Relaxed point defects in W2SiFe3 (P63/mmc)

Each is one defect in a periodic cell, named by the atoms that it adds and removes. Nearby atoms may have rearranged, and its site needn't be the most stable one. Unless it was free, the lattice is the bulk crystal's, which may come from another functional.

One interstitial C atom (CFe24Si8W16, net moment 59.3 μB), relaxed in r2SCAN with the lattice free:
49
Lattice="4.7262 0 7.9819 4.7262 0 -7.9819 4.7262 8.1916 0" pbc="T T T"
Fe 5.927 0.706 -5.993
Fe 7.071 2.698 -5.993
Fe 8.308 4.776 -5.993
Fe 9.473 6.796 -5.993
W 7.112 6.813 -4.514
W 4.746 2.717 -4.101
Si 7.11 4.103 -3.99
Si 9.473 8.158 -3.974
W 7.116 1.33 -3.466
W 9.473 5.46 -3.505
Fe 8.298 3.398 -2.087
Fe 7.11 5.476 -2.002
Fe 5.948 7.478 -2.007
Fe 8.271 7.478 -1.998
Fe 10.675 7.478 -1.998
Fe 4.746 1.351 -1.915
Fe 3.572 3.398 -1.918
Fe 5.921 3.397 -1.918
W 9.473 5.47 -0.555
W 2.39 1.33 -0.538
W 7.103 1.331 -0.538
W 4.747 5.46 -0.5
Si 2.383 4.103 -0.014
Si 7.11 4.103 -0.014
Si 4.747 8.158 -0.031
Si 9.473 8.159 0.014
W 9.472 2.717 0.096
W 4.746 2.717 0.532
W 7.107 6.813 0.51
W 11.839 6.813 0.51
Fe 3.533 0.683 1.989
Fe 5.96 0.683 1.989
Fe 8.292 0.706 1.989
Fe 7.148 2.698 1.989
C 9.477 2.692 1.989
Fe 8.324 4.747 1.989
Fe 10.621 4.747 1.989
Fe 5.911 4.776 1.989
Fe 9.473 6.778 1.989
W 4.746 2.717 3.446
W 7.107 6.813 3.467
Si 7.11 4.103 3.991
Si 9.473 8.159 3.964
W 7.103 1.331 4.515
W 9.473 5.47 4.533
Fe 4.746 1.351 5.893
Fe 5.921 3.397 5.895
Fe 7.11 5.476 5.979
Fe 8.271 7.478 5.975
